Relaxed surfaces of Mg2Ge (Fm-3m)

Miller indices refer to the conventional cell with roughly a = 6.4 Å. A slab's termination, or an adsorbate's site, needn't be the most stable one. Unless it was free, the lattice is the bulk crystal's, which may come from another functional.

A (111) slab (4 Ge and 8 Mg atoms), relaxed in r2SCAN:
12
Lattice="4.5017 0 0 -2.2508 3.8986 0 0 0 27.1846" pbc="T T F"
Mg 2.251 1.3 7.349
Ge 0 0 8.023
Mg 0 2.599 9.02
Mg 0 0 10.824
Ge 0 2.599 11.759
Mg 2.251 1.3 12.672
Mg 0 2.599 14.513
Ge 2.251 1.3 15.425
Mg 0 0 16.36
Mg 2.251 1.3 18.164
Ge 0 0 19.161
Mg 0 2.599 19.836

A (110) slab (14 Ge and 28 Mg atoms), relaxed in r2SCAN:
42
Lattice="4.5017 0 0 0 12.7327 0 0 0 30.0759" pbc="T T F"
Ge 0 6.36 7.115
Mg 2.251 4.884 7.284
Mg 2.251 7.841 7.27
Ge 2.251 3.177 9.385
Mg 0 4.846 9.405
Mg 0 7.887 9.394
Ge 2.251 9.558 9.359
Mg 0 1.786 9.543
Mg 0 10.949 9.528
Mg 2.251 7.962 11.645
Mg 2.251 11.124 11.643
Ge 0 12.73 11.591
Mg 2.251 1.599 11.659
Mg 2.251 4.781 11.66
Ge 0 6.368 11.708
Mg 0 1.605 13.913
Ge 2.251 3.175 13.931
Mg 0 4.784 13.919
Mg 0 7.951 13.913
Ge 2.251 9.559 13.903
Mg 0 11.128 13.905
Ge 0 0.008 16.145
Mg 2.251 1.578 16.163
Mg 2.251 4.787 16.171
Ge 0 6.356 16.173
Mg 2.251 7.965 16.163
Mg 2.251 11.132 16.157
Mg 0 1.584 18.417
Mg 0 4.791 18.432
Mg 0 7.954 18.431
Ge 2.251 9.548 18.368
Mg 0 11.135 18.416
Ge 2.251 3.185 18.485
Mg 2.251 1.397 20.533
Mg 2.251 4.967 20.548
Ge 0 0.007 20.691
Ge 0 6.358 20.717
Mg 2.251 8.029 20.682
Mg 2.251 11.07 20.671
Mg 0 8.075 22.806
Mg 0 11.032 22.792
Ge 2.251 9.556 22.96

A (331) slab (10 Ge and 20 Mg atoms), relaxed in r2SCAN:
30
Lattice="4.5017 0 0 2.2508 9.8112 0 0 0 28.1951" pbc="T T F"
Mg 2.251 1.533 7.29
Ge 4.502 0.035 7.464
Mg 4.502 8.474 7.927
Mg 4.502 5.029 8.8
Ge 2.251 3.632 8.966
Mg 4.502 2.01 9.364
Mg 2.251 8.823 10.037
Ge 4.502 7.229 10.375
Mg 2.251 5.701 10.813
Mg 2.251 2.586 11.533
Ge 4.502 1.026 11.934
Mg 4.502 9.306 12.263
Mg 4.502 6.186 12.999
Ge 2.251 4.659 13.378
Mg 4.502 3.088 13.734
Mg 4.502 0.011 14.462
Ge 4.502 8.25 14.817
Mg 2.251 6.724 15.196
Mg 2.251 3.603 15.932
Ge 4.502 2.072 16.262
Mg 2.251 0.513 16.662
Mg 4.502 7.208 17.382
Ge 2.251 5.68 17.82
Mg 4.502 4.087 18.158
Mg 4.502 1.088 18.831
Ge 4.502 9.278 19.229
Mg 2.251 7.881 19.395
Mg 2.251 4.435 20.268
Ge 4.502 3.064 20.731
Mg 2.251 1.566 20.905
